Relaxed crystal structures

La2Si3 (P-1), relaxed in r2SCAN:
{"group": "P-1", "cell": {"a": 6.009, "b": 8.415, "c": 10.422, "alpha": 109.15, "beta": 96.87, "gamma": 99.14}, "sites": [["La", "2i", 0.044, 0.2466, 0.4547], ["La", "2i", 0.1421, 0.2437, 0.8699], ["La", "2i", 0.3141, 0.5469, 0.2433], ["La", "2i", 0.4243, 0.0725, 0.1676], ["Si", "2i", 0.0723, 0.8191, 0.8697], ["Si", "2i", 0.1994, 0.5622, 0.7282], ["Si", "2i", 0.2476, 0.9174, 0.3772], ["Si", "2i", 0.3569, 0.0851, 0.6215], ["Si", "2i", 0.3229, 0.6708, 0.977], ["Si", "2i", 0.427, 0.6208, 0.5625]]}

La2Pb3 (P-1), relaxed in r2SCAN:
{"group": "P-1", "cell": {"a": 6.702, "b": 8.87, "c": 11.619, "alpha": 107.12, "beta": 96.93, "gamma": 100.28}, "sites": [["La", "2i", 0.0388, 0.2439, 0.4445], ["La", "2i", 0.1287, 0.253, 0.8853], ["La", "2i", 0.3315, 0.5332, 0.2474], ["La", "2i", 0.4483, 0.073, 0.1645], ["Pb", "2i", 0.0451, 0.8517, 0.8782], ["Pb", "2i", 0.1751, 0.5333, 0.722], ["Pb", "2i", 0.2155, 0.905, 0.36], ["Pb", "2i", 0.3257, 0.1044, 0.6399], ["Pb", "2i", 0.3553, 0.6658, 1.0017], ["Pb", "2i", 0.4397, 0.6718, 0.5517]]}

Sc2Sn3 (P-1), relaxed in r2SCAN:
{"group": "P-1", "cell": {"a": 6.057, "b": 8.026, "c": 10.634, "alpha": 108.48, "beta": 97.13, "gamma": 101.33}, "sites": [["Sc", "2i", 0.0342, 0.2467, 0.4206], ["Sc", "2i", 0.1291, 0.2525, 0.8949], ["Sc", "2i", 0.3337, 0.5271, 0.2482], ["Sc", "2i", 0.4444, 0.079, 0.1567], ["Sn", "2i", 0.0401, 0.8524, 0.8814], ["Sn", "2i", 0.1625, 0.5056, 0.7164], ["Sn", "2i", 0.2122, 0.9029, 0.3542], ["Sn", "2i", 0.3149, 0.1068, 0.6486], ["Sn", "2i", 0.3582, 0.6657, 1.0111], ["Sn", "2i", 0.4395, 0.6751, 0.5577]]}

La2Ge3 (P-1), relaxed in r2SCAN:
{"group": "P-1", "cell": {"a": 6.124, "b": 8.495, "c": 10.602, "alpha": 108.78, "beta": 96.91, "gamma": 99.42}, "sites": [["La", "2i", 0.0427, 0.2447, 0.4532], ["La", "2i", 0.1389, 0.2441, 0.8715], ["La", "2i", 0.3199, 0.5455, 0.2459], ["La", "2i", 0.434, 0.0744, 0.1683], ["Ge", "2i", 0.0625, 0.8299, 0.875], ["Ge", "2i", 0.1893, 0.5535, 0.7275], ["Ge", "2i", 0.2399, 0.9144, 0.3719], ["Ge", "2i", 0.3493, 0.0898, 0.626], ["Ge", "2i", 0.3313, 0.6705, 0.9862], ["Ge", "2i", 0.4303, 0.6334, 0.5598]]}

Ac2Sn3 (P-1), relaxed in r2SCAN:
{"group": "P-1", "cell": {"a": 6.763, "b": 9.146, "c": 11.694, "alpha": 107.93, "beta": 96.78, "gamma": 99.72}, "sites": [["Ac", "2i", 0.0421, 0.2461, 0.4491], ["Ac", "2i", 0.1365, 0.2468, 0.8761], ["Ac", "2i", 0.3235, 0.5386, 0.2463], ["Ac", "2i", 0.4401, 0.0733, 0.1665], ["Sn", "2i", 0.0555, 0.8436, 0.8805], ["Sn", "2i", 0.1842, 0.5473, 0.7272], ["Sn", "2i", 0.2287, 0.9094, 0.367], ["Sn", "2i", 0.3414, 0.0945, 0.6294], ["Sn", "2i", 0.3409, 0.6668, 0.9938], ["Sn", "2i", 0.4339, 0.6494, 0.5563]]}

Y2Si3 (P-1), relaxed in r2SCAN:
{"group": "P-1", "cell": {"a": 5.734, "b": 7.811, "c": 9.931, "alpha": 108.18, "beta": 97.18, "gamma": 99.53}, "sites": [["Y", "2i", 0.0449, 0.2498, 0.452], ["Y", "2i", 0.1414, 0.2408, 0.8716], ["Y", "2i", 0.32, 0.5432, 0.2455], ["Y", "2i", 0.4313, 0.074, 0.1664], ["Si", "2i", 0.0642, 0.8353, 0.8794], ["Si", "2i", 0.1954, 0.5594, 0.7297], ["Si", "2i", 0.2402, 0.9151, 0.3728], ["Si", "2i", 0.3484, 0.0884, 0.6254], ["Si", "2i", 0.3301, 0.6691, 0.9873], ["Si", "2i", 0.4295, 0.6348, 0.5605]]}

Sc2Si3 (P-1), relaxed in r2SCAN:
{"group": "P-1", "cell": {"a": 5.417, "b": 7.257, "c": 9.47, "alpha": 107.93, "beta": 97.03, "gamma": 99.72}, "sites": [["Sc", "2i", 0.0452, 0.2536, 0.4444], ["Sc", "2i", 0.1356, 0.2456, 0.8764], ["Sc", "2i", 0.326, 0.5365, 0.245], ["Sc", "2i", 0.4374, 0.0713, 0.164], ["Si", "2i", 0.0552, 0.8496, 0.8867], ["Si", "2i", 0.188, 0.5509, 0.7277], ["Si", "2i", 0.2331, 0.911, 0.3696], ["Si", "2i", 0.3328, 0.0942, 0.631], ["Si", "2i", 0.3397, 0.6663, 0.9933], ["Si", "2i", 0.4322, 0.6496, 0.5579]]}

Y2Ge3 (P-1), relaxed in r2SCAN:
{"group": "P-1", "cell": {"a": 5.845, "b": 7.955, "c": 10.111, "alpha": 107.99, "beta": 97.16, "gamma": 99.87}, "sites": [["Y", "2i", 0.0422, 0.2458, 0.4494], ["Y", "2i", 0.1375, 0.242, 0.8735], ["Y", "2i", 0.325, 0.5428, 0.2487], ["Y", "2i", 0.4398, 0.0757, 0.1672], ["Ge", "2i", 0.0545, 0.8427, 0.8821], ["Ge", "2i", 0.185, 0.5482, 0.728], ["Ge", "2i", 0.2323, 0.9125, 0.3672], ["Ge", "2i", 0.3414, 0.0932, 0.6307], ["Ge", "2i", 0.3405, 0.6674, 0.9956], ["Ge", "2i", 0.4329, 0.6474, 0.5584]]}

Y2Si3 (P-1), relaxed in PBEsol:
{"group": "P-1", "cell": {"a": 5.674, "b": 7.61, "c": 9.842, "alpha": 107.77, "beta": 96.94, "gamma": 99.62}, "sites": [["Y", "2i", 0.0452, 0.2505, 0.45], ["Y", "2i", 0.1383, 0.2456, 0.8735], ["Y", "2i", 0.3229, 0.5387, 0.2434], ["Y", "2i", 0.4327, 0.0702, 0.1657], ["Si", "2i", 0.0607, 0.8428, 0.8809], ["Si", "2i", 0.1942, 0.5577, 0.7277], ["Si", "2i", 0.2383, 0.9128, 0.373], ["Si", "2i", 0.3439, 0.0906, 0.6264], ["Si", "2i", 0.3334, 0.6685, 0.9874], ["Si", "2i", 0.432, 0.6449, 0.5564]]}
